Relaxed structures: Pm-3m ScPt(110) on P42/mnm GeO2(100)

5 cells of ScPt(110) on 6 of GeO2(100), with [1-1-1] along [001]; the film is strained by +3.7% and −3.9% in the plane and +0.7% along its normal. The learned potential PET-MAD placed the film on the substrate, for up to three pairs of terminations. DFT then relaxed up to 6 Å on each side of the interface, with the rest of the substrate held and the rest of the film rigid, and the same atoms of each slab alone.

The interface (48 Ge, 96 O, 25 Pt and 25 Sc atoms), relaxed in r2SCAN+rVV10:
194
Lattice="-5.7505 0 0 -2.8753 -13.1987 0 0 0 43.2" pbc="T T F"
O -5.751 -11.596 7.271
O -2.876 -11.596 7.271
O -5.751 -7.196 7.271
O -2.876 -7.196 7.271
O -5.751 -2.797 7.271
O -2.876 -2.797 7.271
Ge -7.189 -11.074 8.244
Ge -4.314 -11.074 8.244
Ge -7.189 -6.674 8.244
Ge -4.314 -6.674 8.244
Ge -4.314 -2.275 8.244
Ge -1.438 -2.275 8.244
O -5.75 -9.995 9.014
O -2.875 -9.995 9.014
O -5.75 -5.596 9.014
O -2.875 -5.596 9.014
O -5.75 -1.196 9.014
O -2.875 -1.196 9.014
O -7.188 -12.275 9.628
O -4.313 -12.275 9.628
O -7.188 -7.876 9.628
O -4.313 -7.876 9.628
O -4.313 -3.476 9.628
O -1.438 -3.476 9.628
Ge -5.75 -13.196 10.442
Ge -2.875 -13.196 10.442
Ge -5.75 -8.797 10.442
Ge -2.875 -8.797 10.442
Ge -5.75 -4.397 10.442
Ge -2.875 -4.397 10.442
O -7.188 -9.654 11.287
O -4.312 -9.654 11.287
O -4.312 -5.254 11.287
O -1.437 -5.254 11.287
O -4.312 -0.855 11.287
O -1.437 -0.855 11.287
O -5.751 -11.854 11.794
O -2.875 -11.854 11.794
O -5.751 -7.454 11.794
O -2.875 -7.454 11.794
O -5.751 -3.055 11.794
O -2.875 -3.055 11.794
Ge -7.188 -10.999 12.645
Ge -4.313 -10.999 12.645
Ge -4.313 -6.599 12.645
Ge -1.438 -6.599 12.645
Ge -4.313 -2.2 12.645
Ge -1.438 -2.2 12.645
O -5.75 -10.143 13.501
O -2.875 -10.143 13.501
O -5.75 -5.744 13.501
O -2.875 -5.744 13.501
O -5.75 -1.344 13.501
O -2.875 -1.344 13.501
O -7.188 -12.343 13.989
O -4.313 -12.343 13.989
O -7.188 -7.943 13.989
O -4.313 -7.943 13.989
O -4.313 -3.544 13.989
O -1.438 -3.544 13.989
Ge -5.75 -8.799 14.845
Ge -2.875 -8.799 14.845
Ge -5.75 -4.4 14.845
Ge -2.875 -4.4 14.845
Ge -2.875 0 14.845
Ge 0 0 14.845
O -7.188 -9.655 15.701
O -4.313 -9.655 15.701
O -4.313 -5.255 15.701
O -1.438 -5.255 15.701
O -4.313 -0.856 15.701
O -1.438 -0.856 15.701
O -5.75 -11.855 16.189
O -2.875 -11.855 16.189
O -5.75 -7.455 16.189
O -2.875 -7.455 16.189
O -5.75 -3.055 16.189
O -2.875 -3.055 16.189
Ge -7.188 -10.999 17.045
Ge -4.313 -10.999 17.045
Ge -4.313 -6.599 17.045
Ge -1.438 -6.599 17.045
Ge -4.313 -2.2 17.045
Ge -1.438 -2.2 17.045
O -5.75 -10.143 17.9
O -2.875 -10.143 17.9
O -5.75 -5.744 17.9
O -2.875 -5.744 17.9
O -5.75 -1.344 17.9
O -2.875 -1.344 17.9
O -7.188 -12.343 18.389
O -4.313 -12.343 18.389
O -7.188 -7.943 18.389
O -4.313 -7.943 18.389
O -4.313 -3.544 18.389
O -1.438 -3.544 18.389
Ge -5.75 -8.799 19.244
Ge -2.875 -8.799 19.244
Ge -5.75 -4.4 19.244
Ge -2.875 -4.4 19.244
Ge -2.875 0 19.244
Ge 0 0 19.244
O -7.2 -9.675 20.098
O -4.299 -9.68 20.096
O -4.313 -5.25 20.098
O -1.431 -5.261 20.096
O -4.301 -0.864 20.061
O -1.454 -0.855 20.078
O -5.768 -3.036 20.539
O -5.75 -11.867 20.627
O -2.871 -11.893 20.642
O -5.73 -7.525 20.598
O -2.87 -3.077 20.594
O -2.876 -7.457 20.656
Ge -4.321 -10.984 21.45
Ge -4.327 -2.21 21.381
Ge -1.438 -2.199 21.425
Ge -7.176 -10.976 21.453
Ge -7.146 -6.579 21.473
Ge -4.323 -6.546 21.482
O -5.743 -1.235 22.137
O -5.746 -10.126 22.33
O -2.851 -5.691 22.33
O -2.903 -1.321 22.257
O -2.881 -10.218 22.367
O -5.744 -5.876 22.363
O -4.41 -3.562 22.705
O -7.205 -8.041 22.834
O -7.129 -12.336 22.896
O -4.343 -12.348 22.9
O -1.364 -3.36 22.887
O -4.205 -7.956 22.979
Ge -8.604 -13.141 23.512
Ge -2.827 -4.167 23.472
Ge -5.704 -8.633 23.66
Ge -2.865 -0.139 23.742
Ge -2.809 -8.906 23.804
Ge -5.413 -3.258 24.383
O -5.624 -1.413 24.563
O -3.423 -2.863 24.727
O -5.148 -9.859 24.885
O -2.539 -5.173 24.918
O -2.815 -12.287 25.143
O -6.031 -7.476 25.074
Sc -1.368 -6.144 26.13
Sc -4.062 -11.17 26.168
Sc -3.074 -3.529 26.516
Sc -5.225 -0.693 26.486
Sc -5.585 -8.695 26.629
Pt -2.752 -8.743 26.885
Pt -5.998 -3.578 26.863
Pt -2.399 -0.69 26.886
Pt -6.763 -11.269 26.976
Pt -4.253 -6.1 26.994
Pt -3.071 -12.662 28.929
Pt -2.195 -4.79 28.935
Pt -4.186 -2.11 28.857
Sc -1.269 -2.106 28.908
Sc -5.893 -12.655 29.005
Pt -4.699 -10.077 28.964
Sc -7.599 -10.009 29.021
Pt -6.384 -7.392 28.97
Sc -3.479 -7.4 29.022
Sc -5.156 -4.749 29.02
Pt -6.657 -11.322 31.296
Sc -3.782 -11.322 31.296
Sc -5.507 -8.682 31.296
Pt -2.631 -8.682 31.296
Pt -4.357 -6.042 31.296
Sc -1.481 -6.042 31.296
Pt -6.082 -3.403 31.296
Sc -3.207 -3.403 31.296
Sc -4.932 -0.763 31.296
Pt -2.056 -0.763 31.296
Sc -5.804 -12.648 33.609
Sc -7.53 -10.009 33.609
Sc -3.504 -7.369 33.609
Sc -5.229 -4.729 33.609
Sc -1.204 -2.09 33.609
Pt -2.932 -12.649 33.665
Pt -4.657 -10.009 33.665
Pt -6.382 -7.369 33.665
Pt -2.357 -4.73 33.665
Pt -4.082 -2.09 33.665
Pt -6.67 -11.327 35.746
Pt -2.645 -8.688 35.746
Pt -4.37 -6.048 35.746
Pt -6.095 -3.408 35.746
Pt -2.07 -0.768 35.746
Sc -3.791 -11.328 35.937
Sc -5.516 -8.688 35.937
Sc -1.491 -6.049 35.937
Sc -3.216 -3.409 35.937
Sc -4.941 -0.769 35.937

The strained slab of Pm-3m ScPt(110) alone (25 Pt and 25 Sc atoms), relaxed in r2SCAN+rVV10:
50
Lattice="-5.7505 0 0 -2.8753 -13.1987 0 0 0 22.4" pbc="T T F"
Sc -3.794 -11.454 6.561
Sc -5.522 -8.816 6.56
Sc -1.502 -6.179 6.56
Sc -3.22 -3.535 6.562
Sc -4.949 -0.898 6.561
Pt -6.672 -11.454 6.754
Pt -2.651 -8.817 6.754
Pt -4.375 -6.174 6.754
Pt -6.099 -3.538 6.755
Pt -2.075 -0.896 6.754
Pt -2.945 -12.787 8.833
Pt -4.668 -10.144 8.83
Pt -6.398 -7.5 8.83
Pt -2.373 -4.863 8.832
Pt -4.098 -2.222 8.83
Sc -5.807 -12.774 8.891
Sc -7.531 -10.135 8.891
Sc -3.508 -7.496 8.891
Sc -5.234 -4.857 8.892
Sc -1.208 -2.217 8.89
Pt -6.619 -11.421 11.2
Sc -3.743 -11.421 11.2
Sc -5.468 -8.781 11.2
Pt -2.593 -8.781 11.2
Pt -4.318 -6.141 11.2
Sc -1.443 -6.141 11.2
Pt -6.043 -3.501 11.2
Sc -3.168 -3.501 11.2
Sc -4.893 -0.862 11.2
Pt -2.018 -0.862 11.2
Sc -5.766 -12.747 13.513
Sc -7.491 -10.107 13.513
Sc -3.466 -7.468 13.513
Sc -5.191 -4.828 13.513
Sc -1.166 -2.188 13.513
Pt -2.894 -12.748 13.569
Pt -4.619 -10.108 13.569
Pt -6.344 -7.468 13.569
Pt -2.319 -4.829 13.569
Pt -4.044 -2.189 13.569
Pt -6.632 -11.426 15.65
Pt -2.606 -8.786 15.65
Pt -4.331 -6.146 15.65
Pt -6.057 -3.507 15.65
Pt -2.031 -0.867 15.65
Sc -3.753 -11.427 15.84
Sc -5.478 -8.787 15.84
Sc -1.453 -6.147 15.84
Sc -3.178 -3.508 15.84
Sc -4.903 -0.868 15.84
